Relaxed surfaces of YRh3 (P63/mmc)

Miller indices refer to the conventional cell with roughly a = 5.2 Å, c = 17.4 Å. A slab's termination, or an adsorbate's site, needn't be the most stable one. Unless it was free, the lattice is the bulk crystal's, which may come from another functional.

A (11-23) slab (90 Rh and 30 Y atoms), relaxed in r2SCAN with the first 48 atoms held:
120
Lattice="9.0463 0 0 4.5232 19.0539 0 0 0 26.9084" pbc="T T F"
Y 3.015 2.954 11.221
Rh 3.767 6.16 11.239
Rh 8.29 6.163 11.231
Rh 7.534 15.689 11.235
Rh 9.046 3.621 11.522
Rh 0.756 1.079 11.812
Rh 5.279 1.083 11.805
Y 6.031 4.289 11.823
Rh 6.036 10.608 11.808
Rh 6.031 17.643 12.117
Rh 9.046 17.643 12.117
Y 12.062 17.643 12.117
Rh 1.513 5.625 12.425
Y 10.554 11.944 12.411
Rh 9.803 15.15 12.429
Rh 5.279 15.153 12.422
Rh 4.523 12.611 12.712
Rh 3.011 0.544 12.999
Rh 3.767 10.07 13.002
Rh 8.29 10.073 12.995
Y 7.539 13.279 13.013
Rh 3.015 7.58 13.307
Y 6.031 7.58 13.307
Rh 9.046 7.58 13.307
Y 7.539 1.88 13.601
Rh 3.767 5.09 13.612
Rh 8.29 5.086 13.619
Rh 12.057 14.615 13.616
Rh 4.523 2.548 13.902
Rh 0.756 0.009 14.185
Rh 5.279 0.006 14.193
Y 1.508 3.215 14.203
Rh 10.559 9.534 14.189
Rh 4.523 16.57 14.497
Y 7.539 16.57 14.497
Rh 10.554 16.57 14.497
Rh 6.036 4.551 14.806
Y 6.031 10.87 14.791
Rh 5.279 14.076 14.81
Rh 9.803 14.08 14.802
Rh 9.046 11.538 15.093
Rh 3.767 8.999 15.375
Rh 8.29 8.996 15.383
Y 3.015 12.205 15.394
Rh 12.057 18.525 15.379
Rh 4.523 6.506 15.688
Rh 7.539 6.506 15.688
Y 10.554 6.506 15.688
Y 10.643 14.277 7.719
Rh 9.699 17.007 7.678
Rh 10.552 7.78 7.848
Rh 5.329 17.217 7.766
Rh 4.545 14.7 8.135
Rh 3.804 12.304 8.314
Rh 8.244 12.348 8.285
Y 7.496 15.468 8.26
Rh 2.97 2.783 8.446
Rh 2.984 9.798 8.498
Y 5.95 9.574 8.75
Rh 9.049 9.705 8.728
Y 7.402 3.989 8.87
Rh 8.36 7.18 8.894
Rh 3.737 7.319 8.941
Rh 12.052 16.722 8.888
Rh 4.516 4.686 9.241
Y 1.579 5.369 9.39
Rh 10.56 11.77 9.363
Rh 0.799 2.212 9.463
Rh 5.205 2.181 9.485
Rh 10.585 18.754 9.642
Y 7.559 18.718 9.733
Rh 4.538 18.753 9.75
Rh 6.054 6.701 9.89
Y 6.032 13.011 10.043
Rh 5.256 16.25 10.102
Rh 9.822 16.284 10.1
Rh 9.071 13.746 10.297
Rh 7.526 1.617 10.551
Rh 3.744 11.108 10.601
Rh 8.311 11.244 10.667
Y 12.078 14.346 10.661
Rh 7.594 8.699 10.848
Y 10.618 8.654 10.873
Rh 4.58 8.63 11.015
Y 3.032 0.84 15.955
Rh 3.732 4.016 15.997
Rh 8.303 3.969 15.973
Rh 7.531 13.517 16.025
Rh 9.041 1.45 16.296
Rh 9.791 18.027 16.546
Y 6.035 2.162 16.576
Rh 5.288 18.018 16.563
Rh 6.043 8.464 16.704
Rh 9.011 15.549 16.752
Y 12.006 15.524 16.819
Rh 6.014 15.526 16.906
Rh 1.508 3.399 17.238
Y 10.633 9.824 17.248
Rh 5.319 12.974 17.209
Rh 9.779 13.001 17.252
Rh 4.474 10.505 17.375
Rh 3.723 7.905 17.694
Rh 8.373 7.96 17.692
Y 7.427 11.048 17.718
Rh 7.525 17.548 17.825
Rh 9.055 5.455 17.912
Y 6.001 5.621 17.879
Rh 3.001 5.37 18.075
Rh 3.025 12.55 18.22
Rh 8.242 2.812 18.346
Rh 3.8 2.89 18.326
Y 12.022 18.759 18.378
Rh 4.57 0.495 18.537
Rh 10.559 7.372 18.764
Y 1.604 1.025 18.918
Rh 4.406 14.637 18.945
Y 7.616 14.728 18.922
Rh 9.813 16.894 18.858
Rh 5.164 17.041 18.902
Rh 10.698 14.581 19.1

A (11-22) slab (90 Rh and 30 Y atoms), relaxed in r2SCAN:
120
Lattice="9.0463 0 0 0 18.1371 0 0 0 27.8041" pbc="T T F"
Rh 2.883 12.379 7.739
Rh 0.169 12.311 8.002
Y 5.964 12.295 8.022
Rh 8.407 9.947 8.33
Rh 5.167 0.712 8.355
Rh 0.797 0.924 8.405
Rh 3.769 10.173 8.419
Rh 1.524 14.503 8.414
Rh 2.945 5.615 8.476
Y 7.398 6.848 8.726
Y 6.164 16.131 8.742
Rh 4.49 7.577 9.019
Rh 0.071 16.626 9.026
Y 1.578 8.311 9.064
Y 2.97 17.334 9.069
Rh 3.808 14.12 9.422
Rh 0.785 5.15 9.534
Rh 6.078 9.616 9.465
Rh 8.28 14.218 9.456
Rh 7.52 0.585 9.59
Rh 5.174 5.129 9.572
Rh 6.026 2.684 10.003
Y 3.054 2.655 10.147
Rh 7.611 11.717 10.089
Rh 0.05 2.682 10.17
Y 1.637 11.736 10.212
Rh 4.651 11.705 10.327
Rh 7.507 4.676 10.664
Rh 6.078 13.833 10.712
Rh 0.73 0.205 10.843
Rh 3.826 9.295 10.841
Rh 8.309 9.276 10.785
Rh 5.258 0.312 10.864
Y 2.989 6.136 11.239
Y 1.536 15.211 11.192
Rh 4.553 15.92 11.301
Rh 9.03 6.825 11.354
Y 6.029 7.475 11.63
Y 7.553 16.614 11.657
Rh 8.347 13.421 11.936
Rh 5.244 4.246 11.979
Rh 0.729 4.355 12.007
Rh 1.548 8.884 12.006
Rh 3.774 13.45 11.974
Rh 2.981 17.941 12.061
Y 7.479 1.91 12.547
Rh 1.514 1.929 12.589
Rh 0.081 10.963 12.646
Y 6.154 10.925 12.654
Rh 3.05 10.973 12.706
Rh 4.425 1.863 12.757
Rh 2.981 3.991 13.269
Rh 3.785 8.536 13.297
Rh 8.311 8.549 13.292
Rh 1.539 13.058 13.25
Rh 5.248 17.544 13.317
Rh 0.744 17.647 13.343
Y 7.544 5.318 13.647
Y 6.044 14.414 13.649
Rh 4.523 6.06 13.902
Rh 0 15.129 13.902
Y 1.503 6.803 14.157
Y 3.002 15.844 14.155
Rh 0.736 3.572 14.512
Rh 5.262 3.585 14.507
Rh 6.065 8.13 14.535
Rh 8.302 12.611 14.461
Rh 3.798 12.714 14.487
Rh 7.507 17.2 14.554
Rh 4.621 10.258 15.047
Rh 5.997 1.148 15.098
Y 2.892 1.196 15.15
Rh 8.966 1.158 15.158
Rh 7.532 10.192 15.215
Y 1.567 10.211 15.257
Rh 6.066 12.317 15.743
Rh 7.498 3.237 15.798
Rh 8.317 7.766 15.797
Rh 3.802 7.875 15.825
Rh 5.272 16.808 15.83
Rh 0.699 16.837 15.868
Y 1.494 13.644 16.147
Y 3.018 4.646 16.174
Rh 0.016 5.296 16.45
Rh 4.494 14.338 16.503
Y 6.057 5.985 16.565
Y 7.51 15.047 16.612
Rh 3.788 11.809 16.94
Rh 0.737 2.845 17.02
Rh 5.221 2.826 16.963
Rh 8.317 11.916 16.961
Rh 1.539 7.445 17.14
Rh 2.968 16.425 17.092
Rh 4.396 0.416 17.477
Y 7.409 0.385 17.592
Rh 8.997 9.439 17.634
Rh 1.435 0.404 17.715
Y 5.992 9.466 17.657
Rh 3.021 9.437 17.802
Rh 3.872 6.992 18.232
Rh 1.526 11.536 18.215
Rh 2.968 2.505 18.339
Rh 8.261 6.971 18.27
Rh 0.766 16.04 18.348
Rh 5.238 16.138 18.382
Y 7.468 3.81 18.741
Y 6.077 12.924 18.735
Rh 4.557 4.544 18.785
Rh 8.976 13.632 18.778
Y 1.648 5.273 19.078
Y 2.882 14.127 19.063
Rh 6.101 6.506 19.328
Rh 5.277 1.948 19.385
Rh 8.249 11.197 19.399
Rh 3.88 11.409 19.449
Rh 7.523 15.755 19.39
Rh 0.639 2.174 19.474
Rh 8.878 17.947 19.802
Y 3.082 17.963 19.782
Rh 6.164 17.879 20.065
